Relaxed structures from a DFT study of these cases:
- tetrakis(dimethylamido)zirconium adsorbed on a full inhibitor layer of aniline (bound by aniline → C6H6N* + ½ H2; 2.0 per nm²) on bare W(110)
- the reaction Zr(NMe2)4 → C8H23N4Zr* + H* (by C-H scission; Zr(NMe2)4 = tetrakis(dimethylamido)zirconium) at a full inhibitor layer of aniline (bound by aniline → C6H6N* + ½ H2; 2.0 per nm²) on bare W(110)
- tetrakis(dimethylamido)zirconium adsorbed on a full inhibitor layer of aniline (bound by aniline → C6H6N* + ½ H2; 2.0 per nm²), less one molecule per cell, on bare W(110)
- the reaction Zr(NMe2)4 → C8H23N4Zr* + H* (by C-H scission; Zr(NMe2)4 = tetrakis(dimethylamido)zirconium) at a full inhibitor layer of aniline (bound by aniline → C6H6N* + ½ H2; 2.0 per nm²), less one molecule per cell, on bare W(110)

They can include metastable forms and reference structures, such as a clean host or a free molecule. Learned potentials proposed many of the starting structures, and made any amorphous part.

A slab (C12H12N2W84), relaxed in r2SCAN+rVV10 with the first 42 atoms held:
110
Lattice="12.9382 0 0 -5.9863 11.47 0 0 0 22.5" pbc="T T F"
W 3.862 0.273 6
W 11.586 0.819 6
W 6.373 1.365 6
W 1.159 1.912 6
W 8.883 2.458 6
W 3.669 3.004 6
W -1.545 3.55 6
W 6.179 4.096 6
W 0.965 4.643 6
W 8.69 5.189 6
W 3.476 5.735 6
W -1.738 6.281 6
W 5.986 6.827 6
W 0.772 7.374 6
W 8.497 7.92 6
W 3.283 8.466 6
W -1.931 9.012 6
W 5.793 9.558 6
W 0.579 10.104 6
W -4.635 10.651 6
W 3.09 11.197 6
W 0 0 8.235
W 7.724 0.546 8.235
W 2.51 1.092 8.235
W 10.235 1.639 8.235
W 5.021 2.185 8.235
W -0.193 2.731 8.235
W 7.531 3.277 8.235
W 2.317 3.823 8.235
W 10.042 4.37 8.235
W 4.828 4.916 8.235
W -0.386 5.462 8.235
W 7.338 6.008 8.235
W 2.124 6.554 8.235
W -3.09 7.101 8.235
W 4.635 7.647 8.235
W -0.579 8.193 8.235
W 7.145 8.739 8.235
W 1.931 9.285 8.235
W -3.283 9.832 8.235
W 4.441 10.378 8.235
W -0.772 10.924 8.235
W 6.39 1.337 10.441
W 0.949 4.664 10.428
W 0.764 7.379 10.449
W 3.861 0.284 10.493
W 11.59 0.797 10.478
W 1.167 1.907 10.484
W 8.878 2.469 10.457
W 3.688 3.004 10.48
W -1.57 3.538 10.474
W 6.182 4.077 10.468
W 8.688 5.195 10.48
W 3.465 5.736 10.459
W -1.753 6.275 10.478
W 5.97 6.812 10.493
W 8.49 7.915 10.481
W 3.291 8.471 10.5
W -1.939 9.013 10.477
W 5.808 9.557 10.487
W 0.583 10.097 10.467
W -4.621 10.659 10.478
W 3.114 11.204 10.482
W 7.698 0.515 12.62
W -0.199 2.753 12.581
W 7.469 3.27 12.561
W 2.215 3.846 12.642
W -0.425 5.438 12.596
W 7.37 5.989 12.626
W -0.589 8.186 12.615
W 7.149 8.717 12.62
W 1.916 9.273 12.627
W -3.274 9.845 12.629
W -0.756 10.887 12.62
W 0.017 0.012 12.745
W 10.165 1.63 12.689
W 5.042 2.157 12.672
W 10.084 4.375 12.742
W 4.802 4.896 12.745
W 2.092 6.568 12.7
W -3.083 7.093 12.653
W 4.671 7.594 12.68
W 2.58 1.072 12.754
W 4.429 10.318 12.81
N 3.862 2.211 14.413
C 11.929 1.706 14.538
N 9.857 3.016 14.468
C 3.567 3.628 14.587
C 9.737 0.579 14.829
C 10.498 1.807 14.811
H -0.477 2.654 14.775
C 2.155 3.906 14.81
C 1.731 5.299 14.81
C 4.102 6.047 14.759
C 12.644 0.468 14.883
H 8.919 3.003 14.868
C 4.568 4.661 14.889
C 2.669 6.377 14.881
C 5.871 10.732 14.913
C 4.416 10.748 14.975
H 8.694 0.628 15.149
H 0.721 5.489 15.172
H 4.783 6.8 15.169
H 4.101 1.708 15.264
H 6.352 9.84 15.303
H 1.585 3.172 15.367
H 5.464 4.424 15.449
H 2.396 7.259 15.447
H 0.598 0.531 15.495
H 3.937 10.002 15.599

A slab (C20H36N6W84Zr), relaxed in r2SCAN+rVV10 with the first 42 atoms held:
147
Lattice="12.9382 0 0 -5.9863 11.47 0 0 0 27.5" pbc="T T F"
W 3.862 0.273 6
W 11.586 0.819 6
W 6.373 1.365 6
W 1.159 1.912 6
W 8.883 2.458 6
W 3.669 3.004 6
W -1.545 3.55 6
W 6.179 4.096 6
W 0.965 4.643 6
W 8.69 5.189 6
W 3.476 5.735 6
W -1.738 6.281 6
W 5.986 6.827 6
W 0.772 7.374 6
W 8.497 7.92 6
W 3.283 8.466 6
W -1.931 9.012 6
W 5.793 9.558 6
W 0.579 10.104 6
W -4.635 10.651 6
W 3.09 11.197 6
W 0 0 8.235
W 7.724 0.546 8.235
W 2.51 1.092 8.235
W 10.235 1.639 8.235
W 5.021 2.185 8.235
W -0.193 2.731 8.235
W 7.531 3.277 8.235
W 2.317 3.823 8.235
W 10.042 4.37 8.235
W 4.828 4.916 8.235
W -0.386 5.462 8.235
W 7.338 6.008 8.235
W 2.124 6.554 8.235
W -3.09 7.101 8.235
W 4.635 7.647 8.235
W -0.579 8.193 8.235
W 7.145 8.739 8.235
W 1.931 9.285 8.235
W -3.283 9.832 8.235
W 4.441 10.378 8.235
W -0.772 10.924 8.235
W 6.371 1.326 10.448
W 8.867 2.48 10.434
W 0.939 4.637 10.45
W 3.857 0.289 10.492
W 11.592 0.821 10.469
W 1.17 1.905 10.495
W 3.69 3 10.488
W -1.576 3.544 10.469
W 6.183 4.081 10.461
W 8.702 5.224 10.488
W 3.467 5.737 10.456
W -1.747 6.279 10.478
W 5.972 6.819 10.487
W 0.783 7.384 10.451
W 8.494 7.922 10.469
W 3.297 8.475 10.488
W -1.937 9.008 10.489
W 5.802 9.567 10.487
W 0.571 10.089 10.463
W -4.627 10.671 10.464
W 3.098 11.199 10.475
W 7.691 0.582 12.566
W 7.472 3.29 12.558
W -0.409 5.44 12.59
W 7.362 5.998 12.604
W -0.564 8.132 12.599
W 7.166 8.698 12.612
W -3.292 9.831 12.607
W 2.598 1.077 12.747
W 10.173 1.645 12.662
W 5.061 2.154 12.668
W -0.218 2.709 12.733
W 2.227 3.864 12.665
W 10.093 4.383 12.696
W 4.817 4.911 12.739
W 2.125 6.558 12.658
W 4.703 7.599 12.665
W 1.976 9.308 12.668
W -5.96 11.448 12.713
W 4.423 10.405 12.761
W -0.761 10.88 12.8
W -3.069 7.128 12.894
H 3.305 9.605 14.018
C 0.247 9.333 14.328
N 3.911 2.269 14.411
N 9.979 3.037 14.399
C 3.64 3.692 14.563
H -0.241 8.306 14.59
C 10.98 2.07 14.66
C 4.202 6.096 14.732
C 10.493 0.684 14.79
C 0.366 1.339 14.792
C 2.232 3.979 14.816
C 1.826 5.373 14.793
C 2.771 6.449 14.845
H 1.244 9.242 14.818
C 5.51 11.099 14.847
C -0.562 2.47 14.87
H 9.121 2.849 14.913
C 4.655 4.706 14.883
N -0.51 10.437 14.886
C 6.898 11.45 14.934
H 1.394 1.522 15.092
H 4.894 6.845 15.134
N -3.039 7.074 15.085
H 0.825 5.567 15.173
H 9.567 0.527 15.337
H 4.093 1.771 15.277
H 5.239 10.15 15.299
H -5.315 10.74 15.303
H 5.543 4.456 15.45
H -1.253 5.988 15.37
H 2.523 7.327 15.433
H 7.974 7.919 15.383
H 1.265 11.444 15.395
H 1.69 3.298 15.46
H 8.028 6.158 15.507
Zr -2.351 9.227 15.476
H -0.36 3.278 15.571
H 10.214 5.047 15.614
C 8.582 7.083 15.742
C -2.265 6.026 15.773
C 0.27 11.24 15.822
H 5.781 0.737 15.985
H 0.34 7.449 16.159
H 3.817 0.103 16.481
N -3.718 10.161 16.706
H -2.215 6.238 16.847
H 8.695 7.14 16.835
H 0.382 10.72 16.781
H 2.254 0.805 16.906
C 0.048 7.799 17.147
N -1.197 8.539 17.132
C -3.078 11.408 17.077
H 7.492 9.064 17.18
H 0.883 8.401 17.547
C -4.877 9.921 17.535
H -5.549 10.79 17.538
H -0.026 6.906 17.79
H -2.768 11.422 18.133
C -1.582 8.753 18.515
H -2.529 9.279 18.593
H -4.593 9.73 18.582
H -1.684 7.795 19.051
H -0.82 9.332 19.064
